Relaxed surfaces of AuRh2Mg2In3Ti3 (I-4m2)

Miller indices refer to the conventional cell with roughly a = 4.5 Å, c = 19.2 Å. A slab's termination, or an adsorbate's site, needn't be the most stable one. Unless it was free, the lattice is the bulk crystal's, which may come from another functional.

A (001) slab (4 Au, 12 In, 8 Mg, 8 Rh and 12 Ti atoms), relaxed in r2SCAN:
44
Lattice="6.2694 0 0 0 6.2694 0 0 0 34.629" pbc="T T F"
In 2.028 5.119 7.721
Mg 4.194 0.97 7.759
Mg 5.075 4.173 7.828
Ti 1.178 1.747 8.057
Rh 2.997 2.955 9.11
Rh 6.267 6.246 9.16
Ti 1.518 4.501 10.648
Ti 4.727 1.453 10.683
In 4.644 4.576 10.697
In 1.612 1.381 10.839
Au 6.248 2.998 12.317
Au 3.154 6.095 12.348
Ti 1.558 1.416 13.913
In 4.702 1.416 13.922
In 1.564 4.543 13.914
Ti 4.705 4.545 13.902
Rh 3.133 2.98 15.637
Mg 6.267 2.987 15.649
Mg 3.132 6.108 15.636
Rh 6.268 6.114 15.637
In 1.569 1.413 17.31
Ti 4.697 1.412 17.308
Ti 1.569 4.547 17.318
In 4.698 4.547 17.317
Mg 3.134 2.973 18.99
Rh 6.267 2.979 18.989
Rh 3.133 6.115 18.989
Mg 6.268 6.122 18.977
Ti 1.561 1.41 20.724
In 4.702 1.408 20.713
In 1.564 4.551 20.704
Ti 4.708 4.55 20.713
Au 3.112 2.961 22.278
Au 0.018 6.132 22.309
In 4.654 4.516 23.787
In 1.622 1.441 23.929
Ti 1.539 4.587 23.943
Ti 4.749 1.366 23.978
Rh 6.268 3.111 25.466
Rh 3.269 6.09 25.516
Ti 5.088 4.882 26.569
Mg 1.191 1.038 26.798
In 4.238 1.985 26.905
Mg 2.072 4.105 26.867

A (001) slab (2 Au, 6 In, 4 Mg, 4 Rh and 6 Ti atoms), relaxed in r2SCAN with the first 11 atoms held:
22
Lattice="4.4332 0 0 0 4.4332 0 0 0 32.9684" pbc="T T F"
Au 2.217 2.217 12.332
In 2.217 0 13.925
Ti 0 2.217 13.909
Rh 0 0 15.631
Mg 2.217 2.217 15.654
Ti 2.217 0 17.315
In 0 2.217 17.315
Mg 0 0 18.975
Rh 2.217 2.217 18.998
In 2.217 0 20.704
Ti 0 2.217 20.72
In 2.217 0 7.176
Ti 0 2.217 7.428
Rh 0 0 9.019
Mg 2.217 2.217 9.003
In 0 2.217 10.735
Ti 2.217 0 10.769
Au 0 0 22.289
Ti 2.217 0 23.901
In 0 2.217 23.885
Rh 2.217 2.217 25.348
Mg 0 0 26.002

A (114) slab (8 Au, 24 In, 16 Mg, 16 Rh and 24 Ti atoms), relaxed in r2SCAN with the first 34 atoms held:
88
Lattice="12.1829 0 0 -3.2263 12.1167 0 0 0 25.313" pbc="T T F"
Rh 5.452 1.452 10.9
Mg 4.627 4.476 10.888
Rh 3.839 7.51 10.9
Mg 3.014 10.534 10.888
In 2.865 2.385 11.33
Ti 2.059 5.414 11.33
In 1.252 8.443 11.33
Ti 0.445 11.472 11.33
Rh 1.085 0.289 11.76
Mg 0.297 3.323 11.772
Rh -0.528 6.347 11.76
Mg -1.316 9.381 11.772
In 10.663 1.217 12.178
Ti 9.843 4.243 12.169
In 9.049 7.275 12.178
Ti 8.23 10.301 12.169
Au 7.343 5.199 12.656
Au 5.73 11.258 12.656
In 6.444 0.094 13.135
Ti 5.651 3.127 13.144
In 4.831 6.152 13.135
Ti 4.038 9.185 13.144
Mg 3.82 1.017 13.541
Mg 2.207 7.076 13.541
Rh 3.032 4.051 13.553
Rh 1.419 10.11 13.553
Ti 1.252 1.955 13.983
In 0.445 4.985 13.983
Ti -0.361 8.014 13.983
In -1.168 11.043 13.983
Rh 10.848 2.889 14.413
Mg 10.06 5.923 14.425
Rh 9.235 8.947 14.413
Mg 8.447 11.981 14.425
Mg 6.678 2.294 6.879
In 9.281 1.019 7.432
Au 11.998 0.29 7.542
Ti 8.855 3.862 8.028
Mg 6.207 8.616 7.969
Mg 2.802 0.521 8.129
In 8.595 6.565 8.18
Rh 6.548 4.706 8.434
In 4.1 5.956 8.419
In 2.327 12.05 8.507
Mg 1.36 6.609 8.564
Rh 4.873 10.988 8.726
Ti 4.682 2.775 8.876
Ti 3.272 8.8 8.878
Rh 2.074 3.957 9.383
In -0.658 4.753 9.4
Rh 0.555 10.01 9.36
In -2.068 10.715 9.415
Ti 0.434 1.68 9.603
Ti 7.244 11.508 9.579
Ti -1.201 7.639 9.652
Au 9.945 2.484 9.925
Au 8.307 8.681 9.911
Ti 6.503 6.507 10.338
Ti 7.982 0.595 10.472
In 7.338 3.387 10.559
In 5.736 9.335 10.732
In 8.295 3.527 14.579
Ti 7.463 6.94 14.841
In 6.632 9.69 14.754
Ti 9.032 0.694 14.975
Au 6.397 1.681 15.402
Au 4.825 7.613 15.386
Ti 5.903 4.664 15.727
Ti 2.923 5.579 15.708
Ti 1.38 11.572 15.659
Rh 1.872 0.651 15.941
In 3.825 2.547 15.915
Rh 0.341 6.732 15.935
In 2.315 8.77 15.905
Ti 10.716 4.286 16.432
Ti 9.166 10.463 16.442
Rh 8.228 5.383 16.582
In 9.856 7.551 16.842
Mg -0.292 9.444 16.784
In 11.391 1.425 16.883
Mg 1.31 3.351 16.94
Rh 6.656 11.224 16.89
In 3.967 11.831 17.152
Mg 8.266 2.664 17.342
Ti 5.072 9.347 17.287
Au 4.172 4.681 17.765
In 6.146 6.676 17.876
Mg 7.718 9.101 18.498
